Relaxed structures from a DFT study of a Si dangling bond (backed by two Si and one Ge, a model of the Pb1 centre) near the interface of SiO2 on Si0.75Ge0.25(001) strained to Si

They can include metastable forms and reference structures, such as a clean host or a free molecule. Learned potentials proposed many of the starting structures, and made any amorphous part.

A reaction's end (Ge20H6O69Si113, charge +1, net moment 1 μB), relaxed in r2SCAN:
208
Lattice="10.8886 0 0 0 10.8886 0 0.5327 0.1803 30.2467" pbc="T T T"
O 8.332 2.714 0.245
O 2.82 8.202 0.153
Si 4.41 4.114 0.629
Si 1.663 7.105 0.588
Si 3.942 9.324 0.624
Si 1.288 1.284 0.702
Si 9.147 9.105 0.741
Si 7.257 1.568 0.754
Si 9.447 3.785 0.828
Si 7.456 7.382 0.751
Si 2.82 5.419 1.837
Si 5.587 8.209 1.935
Si 2.833 0.047 1.963
Si 5.689 2.771 2.047
Si 8.326 5.53 1.958
Si 0.101 8.207 1.958
Si 8.298 10.854 2.087
Si 0.055 2.616 2.168
Si 4.208 6.782 3.247
Si 4.22 1.41 3.318
Si 1.507 4.079 3.309
Si 1.474 9.561 3.332
Si 7.004 4.158 3.385
Si 9.704 6.812 3.366
Si 6.856 9.558 3.399
Si 9.62 1.286 3.507
Si 2.875 8.18 4.639
Si 2.881 2.769 4.7
Ge 0.144 5.418 4.75
Ge 5.538 5.454 4.73
Si 8.301 8.195 4.7
Ge 5.512 0.028 4.781
Si 8.318 2.766 4.765
Ge 0.128 10.829 4.829
Ge 1.521 1.405 6.138
Si 4.195 4.089 6.144
Ge 1.54 6.844 6.115
Ge 6.946 6.848 6.132
Si 4.155 9.507 6.129
Ge 6.936 1.422 6.159
Si 9.665 4.069 6.169
Si 9.613 9.487 6.178
Si 11.018 2.736 7.547
Si 5.553 2.767 7.534
Si 8.304 5.44 7.508
Si 2.874 5.459 7.526
Si 5.545 8.201 7.515
Si 11.009 8.164 7.516
Si 2.843 10.881 7.518
Si 8.296 10.901 7.529
Si 4.187 1.39 8.85
Si 9.641 1.381 8.906
Si 1.518 4.083 8.879
Si 6.949 4.094 8.888
Si 4.205 6.84 8.901
Si 9.654 6.804 8.863
Si 1.478 9.523 8.879
Si 6.916 9.553 8.872
Si 2.889 2.75 10.25
Si 8.298 8.185 10.191
Si 8.3 2.757 10.279
Ge 5.569 5.444 10.284
Ge 11.01 5.422 10.254
Si 2.852 8.211 10.268
Ge 5.517 10.918 10.252
Ge 10.994 10.869 10.288
Si 9.587 9.486 11.636
Ge 1.55 1.378 11.66
Ge 6.876 1.428 11.682
Si 4.208 4.073 11.69
Si 9.663 4.078 11.678
Ge 1.51 6.811 11.668
Ge 6.975 6.863 11.661
Si 4.165 9.581 11.678
Si 11.056 2.733 13.018
Si 8.353 5.479 13.043
Si 10.938 8.134 13.004
Si 5.55 8.242 12.988
Si 8.194 10.831 12.969
Si 2.898 5.439 13.064
Si 2.862 10.915 13.14
Si 5.529 2.783 13.157
Si 9.63 1.274 14.191
Si 1.412 9.458 14.331
Si 1.548 4.051 14.413
Si 6.96 4.211 14.424
Si 4.261 6.888 14.36
Si 6.887 9.511 14.432
Si 9.656 6.816 14.483
Si 4.168 1.439 14.589
Si 8.532 2.854 15.509
Si 10.883 10.784 15.604
Si 2.772 8.126 15.685
Ge 11.081 5.425 15.823
Ge 5.769 5.756 15.833
Si 8.276 8.201 15.808
Ge 5.476 10.809 15.9
Si 2.991 2.982 15.976
O 0.993 0.988 16.307
H 7.525 1.895 16.259
Si 10.023 3.702 17.041
Si 4.232 4.588 17.075
Si 1.831 6.551 17.143
Si 3.888 9.532 17.135
Si 9.44 9.716 17.1
Si 7.065 0.856 17.41
Si 0.75 2.063 17.499
O 2.255 2.686 17.476
Ge 6.955 7.156 17.513
O 3.066 5.603 17.658
O 8.369 10.85 17.699
H 2.974 10.486 17.825
O 5.087 3.946 18.307
O 10.026 8.928 18.408
O 1.139 7.19 18.467
O 6.805 1.944 18.557
Si 5.35 8.545 18.624
O 11.17 1.206 18.78
Si 6.355 3.405 19.136
O 7.64 4.408 19.103
O 9.627 6.383 19.194
Si 10.661 7.648 19.191
Si 8.05 5.979 19.379
O 5.928 9.896 19.41
O 4.809 7.526 19.787
Si 10.928 1.25 20.38
O 5.854 3.194 20.634
O 9.341 1.203 20.745
O 11.049 8.139 20.676
O 0.696 2.626 20.876
Si 5.645 10.448 20.933
O 4.681 0.849 20.97
O 7.74 6.271 20.951
O 0.709 10.784 20.978
O 3.271 3.009 21.244
Si 4.589 7.692 21.394
Si 4.728 2.391 21.478
O 7.055 10.906 21.536
O 1.599 4.999 21.631
Si 10.941 9.447 21.629
O 3.064 7.288 21.729
O 4.931 9.243 21.748
Si 1.79 3.38 21.795
Si 8.602 0.266 21.858
O 9.359 9.723 21.866
O 5.563 6.727 22.232
Si 7.045 6.115 22.421
Si 2.348 6.095 22.561
O 6.994 4.564 22.893
O 5.227 2.536 23.008
O 0.794 9.176 23.023
O 8.726 0.974 23.29
O 1.516 2.844 23.287
O 3.494 5.263 23.344
O 7.785 6.976 23.57
O 1.361 6.714 23.67
Si 6.213 3.511 23.86
H 1.947 3.251 24.048
Si 0.693 8.083 24.209
O 10.055 7.766 24.542
O 7.212 2.571 24.705
Si 8.089 1.21 24.751
O 5.338 4.372 24.912
Si 3.918 5.13 24.892
Si 8.609 7.226 24.945
O 7.181 10.803 25.147
O 2.738 4.212 25.53
O 1.416 8.65 25.513
O 4.033 6.582 25.573
O 8.725 5.814 25.743
O 9.325 1.43 25.764
O 7.95 8.366 25.896
O 5.434 8.832 25.945
H 2.865 10.63 26.133
Si 6.879 9.557 26.151
O 0.76 2.695 26.385
Si 4.544 7.67 26.664
Si 2.172 9.463 26.689
Si 2.036 3.574 26.842
Si 10.161 2.241 26.88
O 9.36 3.615 27.216
Si 8.975 5.194 27.221
O 3.262 8.415 27.316
O 3.125 2.629 27.564
O 6.927 10.185 27.65
O 5.295 4.165 27.653
O 1.637 4.794 27.813
O 5.414 6.845 27.763
O 1.097 9.971 27.788
O 10.19 6.041 27.911
O 5.38 1.459 27.964
O 10.359 1.206 28.117
O 7.612 5.37 28.064
Si 4.574 2.831 28.245
Si 6.03 5.456 28.332
Si 6.159 0.244 28.715
Si 0.585 5.548 28.777
Si 11.025 10.778 28.807
O 9.912 9.757 29.409
O 1.384 6.753 29.501
O 5.104 10.212 29.533
H 7.705 7.332 29.563
O 7.228 0.945 29.696
O 4.419 3.125 29.835
O 10.919 4.476 29.844
O 5.771 5.374 29.938
H 2.338 2.403 29.951
O 0.956 0.341 30.122

A reaction's end (Ge20H6O69Si113, charge +1, net moment 1 μB), relaxed in r2SCAN:
208
Lattice="10.8886 0 0 0 10.8886 0 0.5327 0.1803 30.2467" pbc="T T T"
O 8.324 2.71 0.242
O 2.812 8.197 0.152
Si 4.398 4.111 0.629
Si 1.654 7.101 0.586
Si 3.933 9.319 0.622
Si 1.279 1.276 0.704
Si 7.447 7.376 0.747
Si 9.136 9.101 0.736
Si 7.247 1.565 0.752
Si 9.44 3.78 0.823
Si 2.809 5.414 1.836
Si 5.577 8.201 1.932
Si 2.825 0.04 1.964
Si 5.678 2.766 2.044
Si 8.316 5.523 1.954
Si 0.09 8.202 1.955
Si 8.287 10.848 2.084
Si 0.045 2.61 2.166
Si 4.199 6.774 3.247
Si 4.211 1.403 3.316
Si 1.497 4.072 3.307
Si 1.464 9.553 3.331
Si 6.994 4.15 3.384
Si 9.694 6.805 3.362
Si 6.847 9.55 3.396
Si 9.61 1.277 3.504
Si 2.864 8.171 4.639
Si 2.87 2.761 4.698
Ge 0.131 5.408 4.744
Ge 5.527 5.444 4.729
Si 8.291 8.186 4.696
Si 8.305 2.754 4.764
Ge 0.118 10.819 4.827
Ge 5.502 10.908 4.776
Ge 1.511 1.396 6.136
Si 4.185 4.078 6.143
Ge 1.527 6.831 6.11
Ge 6.937 6.839 6.129
Si 4.147 9.499 6.125
Ge 6.924 1.408 6.159
Si 9.653 4.058 6.163
Si 9.603 9.476 6.176
Si 11.004 2.725 7.542
Si 5.54 2.752 7.533
Si 2.858 5.445 7.523
Si 8.293 5.427 7.504
Si 10.997 8.148 7.512
Si 5.536 8.193 7.512
Si 2.836 10.873 7.514
Si 8.283 10.884 7.529
Si 4.177 1.377 8.857
Si 9.625 1.369 8.899
Si 1.504 4.066 8.877
Si 6.939 4.079 8.883
Si 4.19 6.833 8.89
Si 9.642 6.788 8.863
Si 1.47 9.51 8.865
Si 6.907 9.534 8.88
Si 8.286 8.158 10.202
Si 2.868 2.732 10.255
Si 8.283 2.74 10.279
Ge 5.548 5.431 10.263
Ge 10.995 5.403 10.254
Si 2.845 8.209 10.261
Ge 10.981 10.85 10.267
Ge 5.513 10.906 10.258
Si 9.583 9.476 11.626
Ge 1.526 1.344 11.654
Ge 6.868 1.414 11.696
Si 4.198 4.066 11.677
Si 9.65 4.056 11.68
Ge 1.502 6.801 11.651
Ge 6.946 6.829 11.661
Si 4.158 9.57 11.682
Si 11.024 2.685 13.014
Si 8.293 5.412 13.045
Si 2.901 5.45 13.046
Si 10.943 8.126 12.99
Si 5.55 8.234 12.991
Si 8.206 10.816 12.971
Si 2.855 10.908 13.144
Si 5.5 2.779 13.154
Si 9.601 1.265 14.236
Si 1.41 9.444 14.338
Si 1.578 4.01 14.353
Si 4.28 6.865 14.37
Si 9.564 6.852 14.416
Si 6.871 9.526 14.426
Si 6.954 4.119 14.476
Si 4.152 1.441 14.592
Ge 10.797 5.178 15.551
Si 10.897 10.774 15.607
Si 8.313 2.604 15.672
Si 2.857 8.191 15.689
Ge 5.794 5.732 15.836
Si 8.257 8.222 15.82
Ge 5.574 10.924 15.897
Si 2.984 3.007 16.004
O 1.014 0.976 16.314
H 0.907 5.937 16.638
Si 9.91 3.598 17.018
Si 4.274 4.591 17.114
Si 3.994 9.623 17.115
Si 9.444 9.736 17.103
Si 7.296 1.114 17.169
Si 2.069 6.748 17.33
Si 0.723 2.053 17.496
O 2.198 2.742 17.478
Ge 6.969 7.147 17.527
O 8.38 10.87 17.654
O 3.156 5.642 17.762
H 3.032 10.527 17.809
O 5.124 3.957 18.341
O 10.039 8.938 18.409
O 6.848 1.961 18.484
O 1.212 7.279 18.575
Si 5.382 8.568 18.633
O 11.164 1.2 18.786
Si 6.412 3.38 19.127
O 7.685 4.409 19.117
O 9.674 6.389 19.182
Si 10.667 7.685 19.23
Si 8.094 5.977 19.385
O 5.97 9.869 19.459
O 4.761 7.552 19.763
Si 10.935 1.258 20.389
O 5.92 3.135 20.626
O 11.007 8.159 20.727
O 9.351 1.227 20.765
O 0.73 2.629 20.861
O 4.676 0.829 20.992
O 7.794 6.278 20.958
Si 5.661 10.44 20.959
O 0.711 10.794 20.996
O 3.315 3.032 21.202
Si 4.587 7.692 21.38
Si 4.758 2.381 21.465
O 1.619 4.998 21.619
O 7.055 10.931 21.578
O 3.062 7.296 21.731
Si 10.934 9.475 21.673
Si 1.834 3.38 21.77
O 4.953 9.226 21.774
Si 8.601 0.303 21.883
O 9.359 9.763 21.92
O 5.566 6.691 22.17
Si 7.053 6.11 22.408
Si 2.348 6.1 22.558
O 7.008 4.561 22.888
O 5.228 2.551 23.004
O 0.802 9.195 23.058
O 8.727 1.028 23.306
O 1.581 2.825 23.26
O 3.494 5.276 23.348
O 7.747 6.983 23.577
O 1.348 6.712 23.657
Si 6.213 3.522 23.86
H 2.011 3.229 24.022
Si 0.68 8.072 24.216
O 10.035 7.755 24.514
O 7.194 2.584 24.73
Si 8.076 1.227 24.765
O 5.343 4.395 24.907
Si 3.915 5.138 24.895
Si 8.591 7.229 24.941
O 7.174 10.809 25.142
O 2.742 4.208 25.527
O 1.385 8.604 25.546
O 4.017 6.588 25.582
O 8.712 5.819 25.745
O 9.306 1.43 25.79
O 7.95 8.375 25.895
O 5.431 8.832 25.942
Si 6.873 9.563 26.146
H 2.827 10.613 26.094
O 0.75 2.696 26.378
Si 4.538 7.676 26.667
Si 2.154 9.453 26.687
Si 2.025 3.576 26.835
Si 10.155 2.247 26.889
O 9.357 3.624 27.223
Si 8.963 5.2 27.223
O 3.262 8.429 27.322
O 3.108 2.631 27.567
O 6.917 10.191 27.646
O 5.278 4.167 27.653
O 1.619 4.799 27.799
O 5.405 6.848 27.767
O 1.092 9.977 27.792
O 10.174 6.05 27.918
O 5.364 1.459 27.965
O 10.363 1.218 28.13
O 7.599 5.368 28.064
Si 4.559 2.832 28.245
Si 6.016 5.456 28.332
Si 6.146 0.245 28.712
Si 0.574 5.548 28.773
Si 11.018 10.78 28.811
O 9.901 9.757 29.406
O 1.377 6.75 29.498
O 5.096 10.209 29.533
H 7.694 7.327 29.559
O 7.217 0.946 29.693
O 4.405 3.124 29.835
O 10.913 4.472 29.84
H 2.328 2.391 29.949
O 5.759 5.372 29.939
O 0.946 0.329 30.133

A reaction's end (Ge20H6O69Si113, charge +1, net moment 1 μB), relaxed in r2SCAN:
208
Lattice="10.8886 0 0 0 10.8886 0 0.5327 0.1803 30.2467" pbc="T T T"
O 8.327 2.714 0.244
O 2.814 8.203 0.152
Si 4.402 4.114 0.63
Si 1.656 7.106 0.585
Si 3.937 9.324 0.622
Si 1.281 1.284 0.703
Si 9.142 9.105 0.738
Si 7.251 1.567 0.752
Si 9.442 3.786 0.825
Si 7.451 7.382 0.75
Si 2.811 5.42 1.835
Si 5.581 8.208 1.933
Si 2.828 0.047 1.962
Si 5.683 2.77 2.045
Si 8.319 5.53 1.957
Si 0.095 8.207 1.957
Si 8.293 10.853 2.086
Si 0.049 2.618 2.168
Si 4.202 6.782 3.246
Si 4.215 1.409 3.317
Si 1.5 4.08 3.309
Si 1.469 9.561 3.331
Si 6.998 4.156 3.385
Si 9.699 6.811 3.365
Si 6.851 9.557 3.397
Si 9.613 1.285 3.506
Si 2.869 8.179 4.64
Si 2.875 2.768 4.699
Ge 0.138 5.418 4.75
Ge 5.532 5.454 4.729
Si 8.296 8.194 4.698
Ge 5.507 0.027 4.778
Si 8.31 2.763 4.766
Ge 0.123 10.828 4.828
Ge 1.516 1.403 6.137
Si 4.19 4.088 6.142
Ge 1.534 6.843 6.117
Ge 6.941 6.848 6.131
Si 4.151 9.507 6.127
Ge 6.93 1.417 6.162
Si 9.658 4.067 6.166
Si 9.609 9.485 6.178
Si 11.01 2.734 7.543
Si 5.546 2.766 7.533
Si 8.298 5.439 7.507
Si 2.867 5.456 7.526
Si 5.54 8.202 7.514
Si 11.003 8.163 7.519
Si 2.839 10.88 7.517
Si 8.291 10.894 7.532
Si 4.179 1.392 8.851
Si 9.638 1.375 8.904
Si 1.505 4.083 8.876
Si 6.945 4.091 8.885
Si 4.2 6.842 8.897
Si 9.645 6.802 8.866
Si 1.476 9.522 8.88
Si 6.91 9.546 8.881
Si 2.866 2.744 10.247
Si 8.295 8.178 10.205
Si 8.296 2.753 10.274
Ge 5.566 5.445 10.276
Ge 11.002 5.423 10.256
Si 2.849 8.209 10.269
Ge 5.512 10.92 10.251
Ge 10.993 10.868 10.288
Si 9.59 9.486 11.64
Ge 1.536 1.377 11.673
Ge 6.885 1.422 11.68
Si 4.183 4.089 11.666
Si 9.667 4.061 11.677
Ge 1.502 6.812 11.67
Ge 6.962 6.85 11.677
Si 4.162 9.582 11.675
Si 11.051 2.737 13.039
Si 10.938 8.133 13.013
Si 5.55 8.254 12.993
Si 8.195 10.82 12.978
Si 5.48 2.763 13.117
Si 2.886 5.443 13.069
Si 8.383 5.469 13.056
Si 2.857 10.911 13.14
Si 9.628 1.271 14.198
Si 6.766 4.361 14.302
Si 1.406 9.462 14.342
Si 1.556 4.046 14.432
Si 4.215 6.937 14.352
Si 6.884 9.52 14.439
Si 9.659 6.819 14.503
Si 4.179 1.418 14.582
H 7.442 3.438 15.482
Si 10.883 10.781 15.622
Si 2.787 8.188 15.725
Ge 11.109 5.446 15.825
Ge 5.715 5.839 15.844
Si 8.281 8.209 15.812
Si 8.611 2.449 15.911
Ge 5.589 10.911 15.911
Si 3.022 2.965 15.971
O 1.014 0.976 16.309
Si 10.117 3.72 17.093
Si 4.23 4.594 17.073
Si 3.973 9.615 17.115
Si 9.437 9.713 17.129
Si 1.847 6.577 17.156
Si 7.297 1.052 17.255
Si 0.81 2.044 17.518
O 2.327 2.635 17.482
Ge 6.969 7.174 17.527
O 3.055 5.592 17.656
H 3.052 10.551 17.82
O 8.343 10.783 17.754
O 5.113 3.987 18.294
O 10.053 8.908 18.41
O 6.795 1.951 18.51
O 1.157 7.175 18.497
Si 5.36 8.566 18.635
O 11.201 1.186 18.788
Si 6.366 3.392 19.117
O 7.654 4.4 19.104
O 9.634 6.37 19.193
Si 10.671 7.632 19.206
Si 8.058 5.967 19.381
O 5.948 9.869 19.458
O 4.769 7.537 19.768
Si 10.931 1.23 20.387
O 5.851 3.175 20.612
O 9.34 1.18 20.738
O 11.043 8.12 20.695
O 0.692 2.607 20.89
O 7.748 6.272 20.95
O 4.675 0.832 20.985
Si 5.645 10.434 20.96
O 0.708 10.765 20.99
O 3.27 3 21.232
Si 4.571 7.686 21.382
Si 4.729 2.38 21.467
O 1.592 4.981 21.641
Si 10.936 9.432 21.643
O 7.045 10.902 21.584
O 3.049 7.274 21.727
Si 1.793 3.362 21.799
O 4.918 9.227 21.769
Si 8.601 0.255 21.864
O 9.354 9.71 21.874
O 5.55 6.705 22.198
Si 7.034 6.11 22.411
Si 2.342 6.081 22.564
O 6.993 4.559 22.882
O 5.224 2.538 22.998
O 0.788 9.164 23.039
O 8.752 0.971 23.292
O 1.534 2.822 23.293
O 3.495 5.255 23.345
O 7.752 6.975 23.573
O 1.361 6.698 23.68
Si 6.212 3.507 23.85
H 1.978 3.224 24.048
Si 0.68 8.062 24.215
O 10.039 7.736 24.526
Si 8.095 1.208 24.744
O 7.215 2.566 24.691
O 5.343 4.365 24.91
Si 3.922 5.124 24.891
Si 8.59 7.217 24.941
O 7.184 10.802 25.141
O 2.743 4.207 25.534
O 1.383 8.622 25.535
O 4.038 6.577 25.572
O 8.7 5.807 25.745
O 9.322 1.428 25.77
O 7.949 8.365 25.895
O 5.433 8.832 25.942
Si 6.878 9.557 26.146
H 2.841 10.613 26.106
O 0.755 2.699 26.387
Si 4.544 7.669 26.66
Si 2.159 9.451 26.685
Si 2.032 3.576 26.843
Si 10.157 2.241 26.882
O 9.352 3.614 27.22
Si 8.964 5.192 27.222
O 3.26 8.413 27.31
O 3.116 2.628 27.57
O 6.923 10.188 27.645
O 5.285 4.168 27.656
O 1.633 4.797 27.813
O 5.412 6.848 27.765
O 1.101 9.973 27.796
O 10.182 6.041 27.906
O 5.373 1.461 27.966
O 10.359 1.208 28.12
O 7.606 5.366 28.075
Si 4.566 2.832 28.247
Si 6.022 5.457 28.334
Si 6.154 0.244 28.711
Si 0.578 5.55 28.773
Si 11.022 10.779 28.808
O 9.908 9.756 29.408
O 1.374 6.757 29.499
O 5.101 10.211 29.531
H 7.699 7.331 29.562
O 7.223 0.944 29.695
O 4.413 3.124 29.838
O 10.912 4.479 29.843
O 5.76 5.377 29.941
H 2.33 2.403 29.95
O 0.947 0.34 30.129

A reaction's end (Ge20H6O69Si113, charge +1, net moment 1 μB), relaxed in r2SCAN:
208
Lattice="10.8886 0 0 0 10.8886 0 0.5327 0.1803 30.2467" pbc="T T T"
O 8.335 2.709 0.248
O 2.818 8.2 0.153
Si 4.408 4.118 0.616
Si 1.659 7.104 0.578
Si 3.942 9.323 0.613
Si 1.282 1.277 0.69
Si 7.254 1.566 0.744
Si 7.453 7.375 0.742
Si 9.142 9.104 0.725
Si 9.452 3.782 0.821
Si 2.819 5.418 1.839
Si 5.586 8.204 1.932
Si 2.83 0.043 1.96
Si 5.684 2.771 2.043
Si 8.323 5.526 1.959
Si 0.095 8.207 1.957
Si 8.297 10.849 2.087
Si 0.06 2.612 2.167
Si 4.207 6.78 3.244
Si 4.218 1.406 3.31
Si 1.507 4.076 3.306
Si 1.473 9.557 3.326
Si 7.001 4.152 3.381
Si 9.703 6.809 3.363
Si 6.856 9.552 3.395
Si 9.619 1.284 3.5
Si 2.88 2.762 4.707
Ge 5.538 5.453 4.738
Si 2.873 8.175 4.652
Si 8.3 8.189 4.708
Si 8.314 2.76 4.776
Ge 0.145 5.415 4.754
Ge 0.128 10.823 4.835
Ge 5.512 10.915 4.782
Ge 1.521 1.397 6.14
Si 4.197 4.083 6.144
Ge 1.538 6.835 6.121
Ge 6.947 6.841 6.138
Si 4.16 9.505 6.129
Ge 6.934 1.411 6.166
Si 9.668 4.064 6.168
Si 9.615 9.481 6.181
Si 2.874 5.449 7.542
Si 8.308 5.432 7.523
Si 5.545 8.197 7.529
Si 11.01 8.157 7.533
Si 2.849 10.876 7.533
Si 8.296 10.889 7.548
Si 11.018 2.728 7.559
Si 5.552 2.762 7.55
Si 4.188 1.386 8.866
Si 9.641 1.373 8.913
Si 1.518 4.071 8.89
Si 6.953 4.087 8.896
Si 4.207 6.833 8.906
Si 9.655 6.795 8.878
Si 1.482 9.517 8.885
Si 6.919 9.537 8.891
Si 8.297 8.164 10.227
Si 2.885 2.742 10.279
Si 8.301 2.748 10.301
Ge 5.577 5.443 10.298
Ge 11.008 5.407 10.278
Si 2.852 8.201 10.284
Ge 5.527 10.914 10.276
Ge 10.999 10.864 10.302
Si 9.598 9.476 11.648
Ge 1.536 1.374 11.683
Ge 6.891 1.421 11.707
Si 4.222 4.072 11.697
Si 9.659 4.067 11.707
Ge 1.516 6.794 11.679
Ge 6.979 6.835 11.702
Si 4.168 9.57 11.685
Si 10.938 8.107 13.018
Si 5.558 8.24 13.01
Si 8.224 10.826 12.995
Si 11.041 2.721 13.061
Si 2.914 5.434 13.081
Si 8.338 5.434 13.108
Si 2.861 10.908 13.145
Si 5.539 2.787 13.174
Si 9.605 1.292 14.256
Si 1.423 9.434 14.322
Si 1.557 4.059 14.418
Si 4.27 6.888 14.382
Si 6.882 9.532 14.439
Si 6.979 4.14 14.515
Si 9.649 6.803 14.509
Si 4.186 1.423 14.568
Si 10.898 10.756 15.596
Si 8.378 2.655 15.714
Si 2.808 8.163 15.711
Ge 11.093 5.414 15.831
Si 8.274 8.223 15.818
Ge 5.773 5.747 15.857
Ge 5.581 10.922 15.916
Si 3.028 2.977 15.96
O 1.072 0.907 16.288
Si 10.079 3.622 16.997
Si 4.211 4.606 17.098
Si 1.817 6.581 17.137
Si 3.957 9.619 17.103
Si 9.423 9.761 17.111
Si 7.3 1.167 17.166
Si 0.811 2.006 17.454
O 2.32 2.625 17.455
Ge 6.942 7.187 17.513
O 3.03 5.611 17.657
O 8.37 10.909 17.657
H 3.021 10.547 17.796
O 5.022 3.984 18.36
H 9.646 3.992 18.355
O 1.108 7.226 18.448
O 9.998 8.974 18.428
O 6.805 2.018 18.463
Si 5.341 8.576 18.624
O 11.2 1.194 18.759
Si 6.324 3.416 19.125
O 7.552 4.484 19.15
O 9.596 6.425 19.193
Si 10.636 7.682 19.186
Si 8.017 6.034 19.392
O 5.935 9.872 19.457
O 4.757 7.542 19.762
Si 10.925 1.244 20.352
O 5.853 3.128 20.624
O 9.335 1.192 20.716
O 11.044 8.149 20.676
O 0.679 2.623 20.861
O 4.649 0.809 21.018
O 7.749 6.341 20.974
Si 5.641 10.428 20.961
O 0.708 10.791 20.978
O 3.261 2.995 21.234
Si 4.562 7.683 21.374
Si 4.714 2.363 21.475
O 1.587 4.988 21.615
Si 10.938 9.455 21.627
O 7.042 10.911 21.575
O 3.036 7.287 21.722
Si 8.598 0.272 21.844
Si 1.779 3.368 21.774
O 4.937 9.212 21.779
O 9.357 9.732 21.875
O 5.519 6.681 22.194
Si 7.015 6.122 22.411
Si 2.326 6.088 22.544
O 6.994 4.563 22.869
O 5.205 2.545 23.009
O 0.792 9.179 23.025
O 8.741 0.995 23.275
O 1.502 2.84 23.273
O 3.471 5.259 23.336
O 7.699 6.983 23.601
O 1.338 6.7 23.659
Si 6.207 3.517 23.837
H 1.96 3.238 24.02
Si 0.664 8.067 24.188
O 10.017 7.753 24.486
Si 8.088 1.222 24.726
O 7.205 2.578 24.691
O 5.345 4.39 24.897
Si 3.917 5.134 24.873
Si 8.58 7.229 24.934
O 7.187 10.809 25.134
O 2.751 4.211 25.533
O 1.355 8.607 25.528
O 4.027 6.588 25.558
O 8.718 5.82 25.743
O 9.313 1.439 25.76
O 7.956 8.373 25.908
O 5.436 8.839 25.936
Si 6.882 9.565 26.135
H 2.813 10.61 26.066
O 0.753 2.7 26.378
Si 4.538 7.677 26.642
Si 2.143 9.448 26.657
Si 2.03 3.578 26.829
Si 10.153 2.247 26.868
O 9.358 3.622 27.222
Si 8.964 5.199 27.215
O 3.255 8.426 27.292
O 3.107 2.63 27.572
O 5.28 4.169 27.649
O 6.923 10.195 27.639
O 1.625 4.798 27.802
O 5.398 6.852 27.755
O 1.098 9.975 27.784
O 10.173 6.046 27.923
O 5.369 1.464 27.965
O 10.355 1.212 28.111
O 7.6 5.371 28.06
Si 4.56 2.835 28.238
Si 6.016 5.463 28.317
Si 6.154 0.248 28.701
Si 0.577 5.549 28.767
Si 11.02 10.782 28.791
O 9.907 9.758 29.399
O 1.38 6.752 29.497
O 5.105 10.213 29.529
H 7.702 7.321 29.555
O 7.223 0.946 29.691
O 4.412 3.127 29.832
O 10.925 4.478 29.846
H 2.337 2.397 29.943
O 5.76 5.382 29.929
O 0.943 0.339 30.118
